Relaxed structures from a DFT study of the reaction O-H* + WF6 → O-WF5* + HF (first ligand exchange) on hydroxylated monoclinic ZrO2(-111), with 4.5 bridging OH per nm²

They can include metastable forms, forms that only their symmetry keeps from distorting, and reference structures, such as a clean host or a free molecule. Many lattices were held, and may come from another functional. Learned potentials proposed many of the starting structures, and made any amorphous part.

A slab (6 F, 12 H, 78 O, 1 W and 36 Zr atoms), relaxed in r2SCAN+rVV10 with the first 45 atoms held:
133
Lattice="11.9703 0 0 -4.9808 11.1149 0 0 0 25" pbc="T T F"
H 0.136 2.003 6.001
H 6.455 5.707 6.001
H 0.808 9.414 6
H 7.439 2.711 6.131
H 1.79 6.416 6.131
H -3.862 10.115 6.135
O -0.314 2.757 6.399
O 6.005 6.461 6.4
O 0.357 10.167 6.4
O 7.946 3.331 6.665
O 2.297 7.037 6.664
O -3.355 10.739 6.665
O 10.665 0.424 7.316
O 5.014 4.129 7.315
O -0.636 7.834 7.316
O 4.149 0.677 7.63
O 8.146 0.699 7.563
Zr 9.684 2.355 7.648
O -1.501 4.382 7.631
O 2.496 4.404 7.561
Zr 4.033 6.059 7.648
O -3.155 8.109 7.562
O 4.819 8.087 7.63
Zr -1.617 9.764 7.647
Zr 3.741 2.632 8.046
Zr -1.91 6.337 8.046
Zr 4.411 10.042 8.046
Zr 6.226 0.108 8.101
Zr 0.575 3.813 8.1
Zr 6.894 7.518 8.101
O 1.751 2.014 8.175
O 8.07 5.719 8.178
O 2.42 9.424 8.178
Zr 0.501 0.4 8.405
Zr 6.821 4.106 8.405
Zr 1.17 7.811 8.405
O 5.89 2.14 8.743
O 0.24 5.845 8.743
O 6.559 9.55 8.743
O -0.659 2.231 9.026
O 5.661 5.936 9.027
O 0.01 9.641 9.027
O 8.57 3.07 9.241
O 2.919 6.775 9.241
O -2.731 10.48 9.241
O 3.802 3.024 9.976
O -1.856 6.714 9.992
O 4.474 10.432 9.993
O 6.691 0.197 10.318
O 1.019 3.904 10.309
O 7.353 7.6 10.326
O 0.236 0.313 10.546
O 0.913 7.732 10.548
O 6.566 4.016 10.55
Zr 5.557 2.028 10.839
Zr -0.092 5.742 10.843
Zr 6.223 9.447 10.87
O 4.243 0.462 10.994
O -1.408 4.169 11.044
O 4.914 7.874 11.009
Zr -0.28 2.335 11.161
Zr 6.037 6.041 11.173
Zr 0.391 9.758 11.168
Zr 8.619 3.552 11.289
Zr 2.97 7.271 11.262
Zr -2.682 10.962 11.254
O 9.746 1.735 11.45
O 4.09 5.435 11.419
O -1.558 9.131 11.418
Zr 8.448 0.147 11.596
Zr 2.768 3.869 11.561
Zr -2.884 7.567 11.59
O 1.777 1.878 11.85
O 8.098 5.566 11.903
O 2.452 9.299 11.896
O 7.297 1.985 12.115
O 1.645 5.705 12.097
O -3.996 9.402 12.113
O 4.501 2.867 12.413
O -1.12 6.587 12.449
O 5.216 10.291 12.476
O -0.216 2.814 13.204
O 6.091 6.55 13.196
O 0.454 10.269 13.183
O 3.332 7.359 13.386
O -2.319 11.072 13.381
O 8.996 3.654 13.51
O 8.175 0.099 13.71
O 2.441 3.763 13.661
O -3.211 7.457 13.697
Zr 1.553 1.758 14
Zr 7.803 5.481 14.042
Zr 2.172 9.204 14.034
O 6.529 3.876 14.121
O 0.234 0.182 14.235
O 0.929 7.609 14.243
Zr 7.633 2.06 14.306
Zr 4.544 3.277 14.348
Zr 2.145 5.813 14.302
Zr -3.563 9.501 14.33
Zr -1.07 7.025 14.373
Zr 5.265 10.65 14.483
O 5.755 1.496 14.751
Zr -1.185 3.69 14.775
O 4.17 5.235 14.772
O 0.178 5.253 14.801
Zr 4.972 7.254 14.801
O 6.47 8.918 14.815
O -1.468 8.958 14.754
Zr -0.697 10.963 14.789
O 9.757 1.685 15.107
O 3.307 1.766 15.118
O 3.976 9.143 15.088
O -2.347 5.494 15.182
O 0.531 2.598 15.655
O 6.681 6.269 15.722
O 1.037 10.002 15.734
O 2.994 6.847 16.019
O -2.676 10.553 16.001
F 8.008 3.045 16.169
H 1.594 10.598 16.262
F 7.97 0.64 16.449
H 1.839 0.144 16.463
H 0.862 2.837 16.524
H -2.713 6.12 16.528
H 7.216 6.592 16.467
H 2.55 7.586 16.453
F 10.408 0.053 16.698
O 10.358 3.291 16.94
W 9.477 1.786 17.101
F -3.018 6.739 17.218
F 8.215 2.153 18.4
F 10.482 1.35 18.6

A slab (6 F, 12 H, 78 O, 1 W and 36 Zr atoms), relaxed in r2SCAN+rVV10 with the first 45 atoms held:
133
Lattice="11.9703 0 0 -4.9808 11.1149 0 0 0 25" pbc="T T F"
H 0.136 2.003 6.001
H 6.455 5.707 6.001
H 0.808 9.414 6
H 7.439 2.711 6.131
H 1.79 6.416 6.131
H -3.862 10.115 6.135
O -0.314 2.757 6.399
O 6.005 6.461 6.4
O 0.357 10.167 6.4
O 7.946 3.331 6.665
O 2.297 7.037 6.664
O -3.355 10.739 6.665
O 10.665 0.424 7.316
O 5.014 4.129 7.315
O -0.636 7.834 7.316
O 4.149 0.677 7.63
O 8.146 0.699 7.563
Zr 9.684 2.355 7.648
O -1.501 4.382 7.631
O 2.496 4.404 7.561
Zr 4.033 6.059 7.648
O -3.155 8.109 7.562
O 4.819 8.087 7.63
Zr -1.617 9.764 7.647
Zr 3.741 2.632 8.046
Zr -1.91 6.337 8.046
Zr 4.411 10.042 8.046
Zr 6.226 0.108 8.101
Zr 0.575 3.813 8.1
Zr 6.894 7.518 8.101
O 1.751 2.014 8.175
O 8.07 5.719 8.178
O 2.42 9.424 8.178
Zr 0.501 0.4 8.405
Zr 6.821 4.106 8.405
Zr 1.17 7.811 8.405
O 5.89 2.14 8.743
O 0.24 5.845 8.743
O 6.559 9.55 8.743
O -0.659 2.231 9.026
O 5.661 5.936 9.027
O 0.01 9.641 9.027
O 8.57 3.07 9.241
O 2.919 6.775 9.241
O -2.731 10.48 9.241
O 3.801 3.021 9.975
O -1.857 6.715 9.988
O 4.467 10.433 9.995
O 6.694 0.195 10.323
O 1.017 3.899 10.305
O 7.351 7.596 10.328
O 0.237 0.314 10.544
O 0.918 7.737 10.548
O 6.569 4.014 10.553
Zr 5.562 2.026 10.839
Zr -0.094 5.741 10.841
Zr 6.216 9.449 10.871
O 4.244 0.463 10.998
O 4.912 7.872 11.011
O -1.409 4.169 11.055
Zr -0.277 2.333 11.159
Zr 6.041 6.038 11.175
Zr 0.392 9.761 11.168
Zr 8.618 3.543 11.293
Zr 2.969 7.267 11.26
Zr -2.683 10.965 11.253
O 9.744 1.734 11.439
O 4.091 5.433 11.416
O -1.558 9.137 11.419
Zr 8.454 0.15 11.614
Zr 2.766 3.867 11.557
Zr -2.884 7.572 11.583
O 1.778 1.877 11.857
O 8.109 5.556 11.914
O 2.455 9.305 11.915
O 7.291 1.979 12.13
O 1.642 5.7 12.089
O -3.998 9.41 12.111
O 4.505 2.871 12.406
O -1.117 6.603 12.433
O 5.216 10.297 12.471
O -0.218 2.793 13.198
O 6.103 6.553 13.191
O 0.45 10.275 13.189
O 3.327 7.327 13.378
O -2.334 11.072 13.39
O 8.987 3.609 13.523
O 2.444 3.763 13.655
O -3.218 7.463 13.683
O 8.213 0.136 13.759
Zr 1.536 1.764 14.014
Zr 2.155 9.199 14.038
Zr 7.829 5.482 14.053
O 6.524 3.885 14.153
O 0.234 0.175 14.292
Zr 7.615 2.074 14.341
Zr 4.531 3.27 14.34
Zr 2.144 5.806 14.308
O 0.933 7.613 14.257
Zr -3.564 9.497 14.325
Zr -1.081 7.021 14.361
Zr 5.275 10.617 14.505
O 5.741 1.499 14.743
Zr -1.178 3.726 14.761
O 4.173 5.219 14.801
O 0.181 5.27 14.756
Zr 4.959 7.24 14.773
O 6.465 8.884 14.777
O -1.48 8.956 14.76
Zr -0.711 10.961 14.792
O 3.958 9.11 15.047
O 3.301 1.759 15.119
O -2.33 5.509 15.122
O 9.828 1.685 15.279
O 0.543 2.681 15.639
O 6.689 6.277 15.744
O 1.03 10.007 15.743
O 2.996 6.836 16.025
O -2.666 10.537 16.021
F 8.017 3.107 16.156
H 1.575 10.58 16.303
H 2.559 7.586 16.448
H 1.851 0.132 16.482
F 7.842 0.803 16.528
H 6.563 5.642 16.459
H 0.566 2.518 16.587
F 5.196 10.911 16.641
O 10.33 3.534 16.907
W 9.469 1.684 17.179
H 9.699 4.219 17.164
F 11.203 1.558 17.851
F 8.608 2.772 18.431
F 9.109 0.515 18.592

A slab (6 F, 12 H, 78 O, 1 W and 36 Zr atoms), relaxed in r2SCAN+rVV10 with the first 45 atoms held:
133
Lattice="11.9703 0 0 -4.9808 11.1149 0 0 0 25" pbc="T T F"
H 0.136 2.003 6.001
H 6.455 5.707 6.001
H 0.808 9.414 6
H 7.439 2.711 6.131
H 1.79 6.416 6.131
H -3.862 10.115 6.135
O -0.314 2.757 6.399
O 6.005 6.461 6.4
O 0.357 10.167 6.4
O 7.946 3.331 6.665
O 2.297 7.037 6.664
O -3.355 10.739 6.665
O 10.665 0.424 7.316
O 5.014 4.129 7.315
O -0.636 7.834 7.316
O 4.149 0.677 7.63
O 8.146 0.699 7.563
Zr 9.684 2.355 7.648
O -1.501 4.382 7.631
O 2.496 4.404 7.561
Zr 4.033 6.059 7.648
O -3.155 8.109 7.562
O 4.819 8.087 7.63
Zr -1.617 9.764 7.647
Zr 3.741 2.632 8.046
Zr -1.91 6.337 8.046
Zr 4.411 10.042 8.046
Zr 6.226 0.108 8.101
Zr 0.575 3.813 8.1
Zr 6.894 7.518 8.101
O 1.751 2.014 8.175
O 8.07 5.719 8.178
O 2.42 9.424 8.178
Zr 0.501 0.4 8.405
Zr 6.821 4.106 8.405
Zr 1.17 7.811 8.405
O 5.89 2.14 8.743
O 0.24 5.845 8.743
O 6.559 9.55 8.743
O -0.659 2.231 9.026
O 5.661 5.936 9.027
O 0.01 9.641 9.027
O 8.57 3.07 9.241
O 2.919 6.775 9.241
O -2.731 10.48 9.241
O 3.802 3.02 9.976
O -1.856 6.716 9.987
O 4.468 10.433 9.996
O 6.694 0.196 10.322
O 1.018 3.9 10.305
O 7.351 7.595 10.329
O 0.237 0.315 10.544
O 0.917 7.737 10.548
O 6.569 4.014 10.553
Zr 5.561 2.027 10.841
Zr -0.094 5.74 10.84
Zr 6.216 9.449 10.871
O 4.244 0.463 10.996
O 4.913 7.871 11.012
O -1.41 4.169 11.053
Zr -0.276 2.333 11.161
Zr 6.039 6.037 11.176
Zr 0.392 9.762 11.168
Zr 8.618 3.542 11.293
Zr 2.969 7.268 11.259
Zr -2.683 10.967 11.252
O 9.745 1.733 11.441
O 4.09 5.432 11.412
O -1.559 9.137 11.421
Zr 8.455 0.149 11.613
Zr 2.767 3.867 11.559
Zr -2.884 7.571 11.581
O 1.779 1.879 11.855
O 8.109 5.554 11.915
O 2.454 9.307 11.911
O 7.293 1.979 12.128
O 1.642 5.7 12.089
O -3.998 9.411 12.108
O 4.504 2.871 12.413
O -1.12 6.6 12.432
O 5.217 10.292 12.474
O -0.216 2.799 13.198
O 6.094 6.54 13.195
O 0.451 10.277 13.188
O 3.322 7.334 13.374
O -2.327 11.076 13.388
O 8.993 3.607 13.529
O 2.442 3.764 13.658
O -3.22 7.468 13.682
O 8.213 0.132 13.757
Zr 1.539 1.769 14.013
Zr 2.158 9.198 14.035
O 6.527 3.882 14.14
Zr 7.825 5.477 14.052
O 0.928 7.615 14.248
O 0.236 0.18 14.273
Zr 7.617 2.069 14.34
Zr 4.535 3.277 14.348
Zr 2.14 5.81 14.303
Zr -3.559 9.505 14.314
Zr -1.084 7.023 14.358
Zr 5.28 10.623 14.507
O 5.745 1.498 14.747
Zr -1.179 3.726 14.762
O 4.17 5.231 14.777
O 0.173 5.274 14.755
Zr 4.958 7.239 14.779
O 6.479 8.894 14.811
O -1.481 8.959 14.763
Zr -0.707 10.965 14.792
O 3.966 9.107 15.042
O 3.304 1.762 15.12
O -2.343 5.521 15.135
O 9.835 1.672 15.275
O 0.541 2.681 15.638
O 6.681 6.259 15.742
O 1.03 10.002 15.741
O 2.988 6.838 16.018
O -2.674 10.541 16.019
F 8.022 3.061 16.169
H 1.576 10.572 16.303
H 2.55 7.583 16.448
H 1.845 0.14 16.474
F 7.858 0.762 16.53
H 7.155 6.68 16.465
H 0.56 2.516 16.586
F 5.22 10.903 16.644
O 10.321 3.53 16.9
W 9.468 1.671 17.179
H 9.678 4.206 17.152
F 11.204 1.563 17.851
F 8.621 2.754 18.442
F 9.12 0.497 18.591

A slab (6 F, 12 H, 78 O, 1 W and 36 Zr atoms), relaxed in r2SCAN+rVV10 with the first 45 atoms held:
133
Lattice="11.9703 0 0 -4.9808 11.1149 0 0 0 25" pbc="T T F"
H 0.136 2.003 6.001
H 6.455 5.707 6.001
H 0.808 9.414 6
H 7.439 2.71 6.131
H 1.79 6.416 6.131
H -3.862 10.115 6.135
O -0.314 2.757 6.399
O 6.005 6.461 6.4
O 0.357 10.167 6.4
O 7.946 3.331 6.665
O 2.297 7.037 6.664
O -3.355 10.739 6.665
O 10.665 0.424 7.316
O 5.014 4.129 7.315
O -0.636 7.834 7.316
O 4.15 0.677 7.63
O 8.146 0.699 7.563
Zr 9.684 2.355 7.648
O -1.501 4.382 7.631
O 2.496 4.404 7.561
Zr 4.033 6.059 7.648
O -3.154 8.109 7.562
O 4.819 8.087 7.63
Zr -1.617 9.764 7.648
Zr 3.741 2.632 8.046
Zr -1.91 6.337 8.046
Zr 4.411 10.042 8.046
Zr 6.226 0.108 8.101
Zr 0.575 3.813 8.1
Zr 6.894 7.518 8.101
O 1.75 2.014 8.175
O 8.07 5.719 8.178
O 2.42 9.424 8.178
Zr 0.501 0.4 8.405
Zr 6.821 4.106 8.405
Zr 1.17 7.811 8.405
O 5.89 2.14 8.743
O 0.24 5.845 8.743
O 6.559 9.55 8.743
O -0.659 2.231 9.026
O 5.661 5.936 9.027
O 0.01 9.641 9.027
O 8.57 3.07 9.241
O 2.919 6.775 9.241
O -2.731 10.48 9.24
O 3.792 3.007 9.987
O -1.849 6.725 9.995
O 4.472 10.425 9.979
O 6.669 0.195 10.305
O 1.031 3.888 10.33
O 7.365 7.608 10.322
O 0.251 0.309 10.55
O 6.565 4.029 10.548
O 0.909 7.727 10.543
Zr 5.554 2.034 10.84
Zr 6.238 9.437 10.845
Zr -0.106 5.743 10.872
O -1.407 4.165 11.015
O 4.918 7.877 11.007
O 4.241 0.463 11.062
Zr -0.285 2.331 11.171
Zr 6.045 6.055 11.168
Zr 0.401 9.744 11.157
Zr 8.615 3.561 11.259
Zr 2.97 7.265 11.251
Zr -2.681 10.943 11.292
O 9.737 1.729 11.403
O 4.091 5.433 11.415
O -1.551 9.143 11.437
Zr 8.422 0.163 11.562
Zr 2.768 3.871 11.579
Zr -2.843 7.564 11.611
O 1.79 1.84 11.915
O 8.105 5.596 11.905
O 2.454 9.29 11.859
O 7.292 1.991 12.09
O 1.653 5.709 12.106
O -4.009 9.396 12.137
O 4.53 2.899 12.43
O 5.202 10.311 12.419
O -1.092 6.588 12.479
O -0.234 2.811 13.193
O 6.098 6.553 13.184
O 0.459 10.215 13.192
O 8.975 3.624 13.374
O 3.318 7.371 13.388
O -2.326 10.996 13.552
O 8.097 0.054 13.661
O 2.421 3.766 13.675
O -3.085 7.532 13.723
Zr 1.509 1.776 14.038
Zr 7.811 5.487 14.03
Zr 2.21 9.178 14.021
O 6.582 3.902 14.241
O 0.235 0.168 14.292
Zr 7.791 2.098 14.305
Zr 2.085 5.8 14.31
O 0.899 7.593 14.281
Zr 4.57 3.316 14.357
Zr -3.671 9.454 14.39
Zr 5.216 10.676 14.36
Zr -1.05 6.924 14.513
Zr 4.478 0.017 14.749
O 6.411 8.877 14.711
O 9.826 1.521 14.782
O 5.827 1.565 14.757
Zr -1.367 3.526 14.782
O 0.156 5.186 14.818
O 4.16 5.248 14.757
Zr 4.943 7.247 14.787
O -2.353 5.399 15.043
O 3.305 1.812 15.098
O 3.982 9.167 15.123
O -1.466 9.098 15.27
O 1.219 10.096 15.647
O 6.657 6.264 15.738
O 0.382 2.568 15.761
O 8.642 3.132 16.017
O 2.972 6.83 16.017
H 7.215 6.836 16.289
F -3.393 8.019 16.272
H 0.878 3.145 16.354
H 8.202 3.876 16.447
H 2.513 7.537 16.486
O -3.38 10.26 16.497
H 1.146 9.832 16.57
F -1.092 7.205 16.676
H 1.676 0.049 16.829
F -1.011 10.94 16.786
W -1.907 9.048 17.183
F -0.166 9.002 17.858
F -2.53 7.864 18.463
F -2.241 10.184 18.635

A slab (5 F, 11 H, 78 O, 1 W and 36 Zr atoms), relaxed in r2SCAN+rVV10 with the first 45 atoms held:
131
Lattice="11.9703 0 0 -4.9808 11.1149 0 0 0 25" pbc="T T F"
H 0.136 2.003 6.001
H 6.455 5.707 6.001
H 0.808 9.414 6
H 7.439 2.711 6.131
H 1.79 6.416 6.131
H -3.862 10.115 6.135
O -0.314 2.757 6.399
O 6.005 6.461 6.4
O 0.357 10.167 6.4
O 7.946 3.331 6.665
O 2.297 7.037 6.664
O -3.355 10.739 6.665
O 10.665 0.424 7.316
O 5.014 4.129 7.315
O -0.636 7.834 7.316
O 4.149 0.677 7.63
O 8.146 0.699 7.563
Zr 9.684 2.355 7.648
O -1.501 4.382 7.631
O 2.496 4.404 7.561
Zr 4.033 6.059 7.648
O -3.155 8.109 7.562
O 4.819 8.087 7.63
Zr -1.617 9.764 7.647
Zr 3.741 2.632 8.046
Zr -1.91 6.337 8.046
Zr 4.411 10.042 8.046
Zr 6.226 0.108 8.101
Zr 0.575 3.813 8.1
Zr 6.894 7.518 8.101
O 1.751 2.014 8.175
O 8.07 5.719 8.178
O 2.42 9.424 8.178
Zr 0.501 0.4 8.405
Zr 6.821 4.106 8.405
Zr 1.17 7.811 8.405
O 5.89 2.14 8.743
O 0.24 5.845 8.743
O 6.559 9.55 8.743
O -0.659 2.231 9.026
O 5.661 5.936 9.027
O 0.01 9.641 9.027
O 8.57 3.07 9.241
O 2.919 6.775 9.241
O -2.731 10.48 9.241
O 3.802 3.024 9.976
O -1.855 6.713 9.991
O 4.473 10.43 9.993
O 6.691 0.194 10.318
O 1.02 3.903 10.309
O 7.354 7.598 10.327
O 0.236 0.313 10.545
O 0.915 7.732 10.547
O 6.568 4.017 10.552
Zr 5.558 2.027 10.837
Zr -0.093 5.742 10.844
Zr 6.223 9.446 10.868
O 4.244 0.463 10.999
O -1.409 4.169 11.047
O 4.914 7.874 11.01
Zr -0.281 2.335 11.161
Zr 6.042 6.042 11.178
Zr 0.39 9.756 11.168
Zr 8.618 3.55 11.291
Zr 2.971 7.269 11.26
Zr -2.682 10.962 11.253
O 9.744 1.733 11.446
O 4.093 5.436 11.423
O -1.558 9.134 11.415
Zr 8.447 0.147 11.595
Zr 2.768 3.87 11.561
Zr -2.88 7.568 11.59
O 1.778 1.878 11.852
O 8.105 5.564 11.909
O 2.45 9.297 11.901
O 7.291 1.982 12.118
O 1.648 5.704 12.099
O -3.997 9.404 12.109
O 4.508 2.872 12.409
O -1.11 6.598 12.445
O 5.214 10.292 12.473
O -0.216 2.817 13.202
O 6.105 6.561 13.197
O 0.445 10.258 13.188
O 3.337 7.354 13.388
O -2.323 11.065 13.385
O 8.979 3.628 13.502
O 8.175 0.1 13.711
O 2.447 3.761 13.66
O -3.213 7.461 13.691
Zr 1.547 1.758 14
Zr 2.165 9.202 14.037
Zr 7.835 5.48 14.054
O 0.228 0.181 14.236
O 6.533 3.88 14.168
Zr 7.631 2.059 14.31
Zr 4.545 3.268 14.344
Zr 2.149 5.808 14.309
O 0.937 7.603 14.259
Zr -3.57 9.496 14.325
Zr -1.071 7.008 14.379
Zr 5.259 10.647 14.478
O 5.748 1.488 14.747
Zr -1.189 3.699 14.774
O 0.202 5.244 14.811
O 4.175 5.224 14.795
Zr 4.966 7.255 14.782
O -1.48 8.947 14.779
O 6.46 8.908 14.791
Zr -0.706 10.953 14.791
O 9.754 1.688 15.114
O 3.303 1.762 15.12
O -2.316 5.48 15.109
O 3.968 9.147 15.089
O 0.529 2.591 15.659
O 6.7 6.291 15.737
O 1.032 10.003 15.742
O 3.009 6.847 16.028
O -2.695 10.55 16.009
F 8.008 3.053 16.182
H 1.591 10.608 16.256
H 2.568 7.597 16.447
H 1.813 0.151 16.45
F 7.963 0.649 16.451
H 0.881 2.861 16.511
H 6.643 5.712 16.505
F 10.405 0.048 16.694
O 10.361 3.288 16.949
W 9.482 1.784 17.101
F 8.222 2.153 18.409
F 10.487 1.336 18.6

A slab (5 F, 11 H, 78 O, 1 W and 36 Zr atoms), relaxed in r2SCAN+rVV10 with the first 45 atoms held:
131
Lattice="11.9703 0 0 -4.9808 11.1149 0 0 0 25" pbc="T T F"
H 0.136 2.003 6.001
H 6.455 5.707 6.001
H 0.808 9.414 6
H 7.439 2.71 6.131
H 1.79 6.416 6.131
H -3.862 10.115 6.135
O -0.314 2.757 6.399
O 6.005 6.461 6.4
O 0.357 10.167 6.4
O 7.946 3.331 6.665
O 2.297 7.037 6.664
O -3.355 10.739 6.665
O 10.665 0.424 7.316
O 5.014 4.129 7.315
O -0.636 7.834 7.316
O 4.15 0.677 7.63
O 8.146 0.699 7.563
Zr 9.684 2.355 7.648
O -1.501 4.382 7.631
O 2.496 4.404 7.561
Zr 4.033 6.059 7.648
O -3.154 8.109 7.562
O 4.819 8.087 7.63
Zr -1.617 9.764 7.648
Zr 3.741 2.632 8.046
Zr -1.91 6.337 8.046
Zr 4.411 10.042 8.046
Zr 6.226 0.108 8.101
Zr 0.575 3.813 8.1
Zr 6.894 7.518 8.101
O 1.75 2.014 8.175
O 8.07 5.719 8.178
O 2.42 9.424 8.178
Zr 0.501 0.4 8.405
Zr 6.821 4.106 8.405
Zr 1.17 7.811 8.405
O 5.89 2.14 8.743
O 0.24 5.845 8.743
O 6.559 9.55 8.743
O -0.659 2.231 9.026
O 5.661 5.936 9.027
O 0.01 9.641 9.027
O 8.57 3.07 9.241
O 2.919 6.775 9.241
O -2.731 10.48 9.24
O 3.801 3.024 9.976
O -1.855 6.713 9.991
O 4.473 10.43 9.993
O 6.691 0.195 10.318
O 1.019 3.903 10.309
O 7.354 7.598 10.327
O 0.236 0.313 10.545
O 0.915 7.732 10.546
O 6.568 4.017 10.552
Zr 5.558 2.027 10.837
Zr -0.093 5.743 10.844
Zr 6.223 9.446 10.869
O 4.244 0.463 10.999
O -1.409 4.169 11.047
O 4.914 7.874 11.009
Zr -0.281 2.335 11.161
Zr 6.042 6.042 11.178
Zr 0.39 9.756 11.168
Zr 8.618 3.55 11.292
Zr 2.97 7.269 11.259
Zr -2.682 10.962 11.252
O 9.744 1.733 11.446
O 4.093 5.436 11.423
O -1.559 9.134 11.415
Zr 8.447 0.147 11.596
Zr 2.768 3.87 11.561
Zr -2.88 7.568 11.59
O 1.778 1.878 11.852
O 8.105 5.564 11.91
O 2.45 9.297 11.9
O 7.29 1.982 12.119
O 1.648 5.705 12.098
O -3.997 9.404 12.109
O 4.508 2.873 12.409
O -1.11 6.598 12.445
O 5.214 10.291 12.474
O -0.216 2.818 13.202
O 6.104 6.562 13.196
O 0.445 10.258 13.188
O 3.338 7.354 13.387
O -2.322 11.066 13.384
O 8.979 3.628 13.502
O 8.175 0.1 13.711
O 2.447 3.762 13.66
O -3.212 7.462 13.691
Zr 1.548 1.758 14
Zr 2.166 9.202 14.037
Zr 7.835 5.481 14.054
O 0.228 0.182 14.237
O 6.533 3.881 14.17
Zr 7.631 2.059 14.31
Zr 4.545 3.268 14.344
Zr 2.149 5.809 14.309
O 0.937 7.604 14.259
Zr -3.57 9.498 14.325
Zr -1.072 7.009 14.379
Zr 5.26 10.648 14.479
O 5.747 1.488 14.744
Zr -1.188 3.7 14.773
O 0.202 5.245 14.811
O 4.175 5.225 14.796
Zr 4.967 7.255 14.782
O -1.479 8.948 14.78
O 6.461 8.909 14.792
Zr -0.705 10.954 14.791
O 9.754 1.688 15.114
O 3.302 1.762 15.12
O -2.315 5.481 15.108
O 3.968 9.146 15.089
O 0.53 2.593 15.659
O 6.7 6.292 15.74
O 1.033 10.003 15.741
O 3.006 6.847 16.027
O -2.696 10.551 16.008
F 8.01 3.057 16.182
H 1.592 10.609 16.255
H 1.812 0.152 16.448
H 2.563 7.596 16.444
F 7.958 0.654 16.45
H 0.884 2.864 16.51
H 6.632 5.7 16.497
F 10.398 0.045 16.697
O 10.363 3.288 16.949
W 9.482 1.785 17.101
F 8.222 2.156 18.409
F 10.486 1.339 18.6

A slab (5 F, 11 H, 78 O, 1 W and 36 Zr atoms), relaxed in r2SCAN+rVV10 with the first 45 atoms held:
131
Lattice="11.9703 0 0 -4.9808 11.1149 0 0 0 25" pbc="T T F"
H 0.136 2.003 6.001
H 6.455 5.707 6.001
H 0.808 9.414 6
H 7.439 2.711 6.131
H 1.79 6.416 6.131
H -3.862 10.115 6.135
O -0.314 2.757 6.399
O 6.005 6.461 6.4
O 0.357 10.167 6.4
O 7.946 3.331 6.665
O 2.297 7.037 6.664
O -3.355 10.739 6.665
O 10.665 0.424 7.316
O 5.014 4.129 7.315
O -0.636 7.834 7.316
O 4.149 0.677 7.63
O 8.146 0.699 7.563
Zr 9.684 2.355 7.648
O -1.501 4.382 7.631
O 2.496 4.404 7.561
Zr 4.033 6.059 7.648
O -3.155 8.109 7.562
O 4.819 8.087 7.63
Zr -1.617 9.764 7.647
Zr 3.741 2.632 8.046
Zr -1.91 6.337 8.046
Zr 4.411 10.042 8.046
Zr 6.226 0.108 8.101
Zr 0.575 3.813 8.1
Zr 6.894 7.518 8.101
O 1.751 2.014 8.175
O 8.07 5.719 8.178
O 2.42 9.424 8.178
Zr 0.501 0.4 8.405
Zr 6.821 4.106 8.405
Zr 1.17 7.811 8.405
O 5.89 2.14 8.743
O 0.24 5.845 8.743
O 6.559 9.55 8.743
O -0.659 2.231 9.026
O 5.661 5.936 9.027
O 0.01 9.641 9.027
O 8.57 3.07 9.241
O 2.919 6.775 9.241
O -2.731 10.48 9.241
O 3.801 3.024 9.976
O -1.855 6.713 9.991
O 4.473 10.43 9.993
O 6.691 0.195 10.318
O 1.019 3.903 10.309
O 7.354 7.598 10.327
O 0.236 0.314 10.545
O 0.915 7.732 10.547
O 6.568 4.017 10.552
Zr 5.559 2.027 10.837
Zr -0.093 5.743 10.844
Zr 6.223 9.447 10.869
O 4.244 0.463 10.999
O -1.409 4.169 11.048
O 4.914 7.874 11.01
Zr -0.281 2.336 11.161
Zr 6.042 6.042 11.178
Zr 0.39 9.756 11.168
Zr 8.618 3.55 11.292
Zr 2.971 7.269 11.26
Zr -2.682 10.962 11.253
O 9.744 1.733 11.446
O 4.093 5.436 11.422
O -1.558 9.134 11.416
Zr 8.446 0.147 11.596
Zr 2.768 3.871 11.561
Zr -2.88 7.568 11.59
O 1.778 1.878 11.852
O 8.104 5.564 11.911
O 2.45 9.298 11.901
O 7.29 1.982 12.118
O 1.648 5.705 12.098
O -3.996 9.405 12.11
O 4.509 2.874 12.409
O -1.11 6.598 12.445
O 5.214 10.292 12.473
O -0.217 2.818 13.202
O 6.103 6.56 13.196
O 0.445 10.257 13.188
O 3.337 7.354 13.388
O -2.322 11.066 13.384
O 8.979 3.627 13.502
O 8.175 0.1 13.712
O 2.447 3.762 13.66
O -3.212 7.462 13.691
Zr 1.548 1.759 13.999
Zr 2.165 9.202 14.037
Zr 7.835 5.481 14.054
O 0.229 0.183 14.236
O 6.534 3.881 14.172
Zr 7.632 2.059 14.312
Zr 4.545 3.268 14.344
Zr 2.149 5.809 14.309
O 0.936 7.604 14.26
Zr -3.569 9.498 14.325
Zr -1.072 7.009 14.379
Zr 5.26 10.647 14.478
O 5.748 1.488 14.746
Zr -1.189 3.699 14.774
O 0.202 5.245 14.812
O 4.175 5.225 14.796
Zr 4.967 7.255 14.782
O -1.48 8.948 14.781
O 6.462 8.91 14.791
Zr -0.705 10.954 14.792
O 9.755 1.688 15.115
O 3.303 1.763 15.12
O -2.316 5.48 15.108
O 3.969 9.146 15.089
O 0.53 2.592 15.66
O 6.699 6.293 15.741
O 1.034 10.003 15.741
O 3.006 6.846 16.029
O -2.693 10.554 16.008
F 8.007 3.049 16.187
H 1.593 10.608 16.256
H 1.817 0.159 16.445
H 2.563 7.596 16.446
F 7.966 0.646 16.453
H 0.892 2.873 16.505
H 6.626 5.698 16.494
F 10.406 0.045 16.695
O 10.36 3.288 16.949
W 9.485 1.782 17.102
F 8.227 2.144 18.414
F 10.495 1.337 18.599
